Relaxed surfaces of La3Zn3Ga2 (Cmcm)

Miller indices refer to the conventional cell with roughly a = 4.6 Å, b = 10.9 Å, c = 15.2 Å. A slab's termination, or an adsorbate's site, needn't be the most stable one. Unless it was free, the lattice is the bulk crystal's, which may come from another functional.

A (041) slab (16 Ga, 24 La and 24 Zn atoms), relaxed in r2SCAN+rVV10:
64
Lattice="4.5713 0 0 2.2856 30.6948 0 0 0 27.316" pbc="T T F"
La 2.286 18.154 7.921
Zn 4.571 16.264 8.508
Zn 4.571 20.742 8.543
La 4.571 13.13 8.768
Ga 2.286 15.406 9.344
La 4.571 26.007 9.395
La 2.286 8.024 9.723
Zn 4.571 10.115 9.741
Ga 4.571 22.92 9.816
Ga 4.571 18.592 9.934
Ga 2.286 11.213 10.098
Zn 2.286 24.096 10.235
La 2.286 3.69 10.523
La 2.286 21.045 10.612
Zn 4.571 5.979 10.835
Zn 2.286 13.553 11.024
Zn 2.286 17.868 11.07
La 2.286 29.427 11.142
Zn 4.571 1.808 11.342
Zn 2.286 26.312 11.394
La 4.571 15.812 11.59
Ga 4.571 8.393 11.808
Ga 2.286 0.85 12.051
Ga 4.571 27.346 12.143
La 4.571 11.701 12.378
Zn 2.286 9.572 12.511
Ga 4.571 4.086 12.646
La 4.571 24.014 12.808
La 4.571 19.56 12.991
La 2.286 6.383 13.141
Zn 4.571 29.45 13.537
Zn 2.286 17.409 13.631
Zn 2.286 3.164 13.685
Zn 2.286 21.818 13.779
La 2.286 14.19 14.175
La 4.571 1.013 14.325
La 2.286 27.254 14.508
Ga 4.571 16.487 14.67
Zn 2.286 11.001 14.805
La 4.571 8.872 14.938
Ga 2.286 23.921 15.173
Ga 2.286 19.723 15.265
Ga 4.571 12.18 15.508
La 4.571 4.761 15.726
Zn 4.571 24.956 15.922
Zn 4.571 18.765 15.974
Zn 2.286 2.705 16.246
La 4.571 21.841 16.174
Zn 2.286 7.021 16.292
Zn 4.571 14.595 16.481
La 4.571 30.223 16.704
La 2.286 16.883 16.793
Zn 4.571 27.172 17.081
Ga 2.286 9.36 17.218
Ga 4.571 1.981 17.382
Ga 2.286 28.347 17.5
Zn 4.571 10.458 17.575
La 2.286 12.549 17.593
La 2.286 25.261 17.921
Ga 2.286 5.168 17.972
La 4.571 7.443 18.548
Zn 4.571 4.31 18.808
Zn 2.286 30.526 18.773
La 2.286 2.419 19.395

A (021) slab (12 Ga, 18 La and 18 Zn atoms), relaxed in r2SCAN+rVV10:
48
Lattice="4.5713 0 0 2.2856 16.0442 0 0 0 29.8832" pbc="T T F"
La 2.286 5.241 7.933
Zn 4.571 7.838 7.943
La 4.571 13.424 8.377
Ga 4.571 10.314 8.574
Zn 4.571 3.553 8.919
Zn 2.286 11.52 8.983
La 4.571 0.498 9.553
Ga 2.286 2.753 9.799
Ga 4.571 6.063 9.881
La 2.286 8.532 9.859
Zn 2.286 13.47 10.728
Zn 2.286 5.456 11.09
Ga 4.571 14.654 11.257
La 4.571 11.422 11.574
Zn 2.286 1.126 11.734
La 4.571 3.482 12.025
La 4.571 7.323 12.876
Zn 2.286 9.631 12.982
La 2.286 15.427 13.294
Ga 2.286 12.208 13.546
Zn 2.286 5.366 13.734
Zn 4.571 13.467 13.988
La 2.286 2.278 14.74
Ga 4.571 4.791 14.932
Ga 2.286 7.933 14.952
La 4.571 10.446 15.143
Zn 4.571 15.302 15.896
Zn 4.571 7.358 16.149
Ga 4.571 0.516 16.338
La 2.286 13.341 16.59
Zn 4.571 3.093 16.901
La 2.286 5.401 17.007
La 2.286 9.243 17.859
Zn 4.571 11.598 18.149
La 2.286 1.302 18.309
Ga 4.571 14.115 18.626
Zn 4.571 7.268 18.794
Zn 2.286 15.298 19.155
La 4.571 4.192 20.024
Ga 2.286 6.661 20.003
Ga 4.571 9.971 20.084
La 2.286 12.226 20.33
Zn 4.571 1.204 20.9
Zn 2.286 9.171 20.965
Ga 2.286 2.41 21.309
La 4.571 15.344 21.507
Zn 2.286 4.886 21.94
La 4.571 7.483 21.95
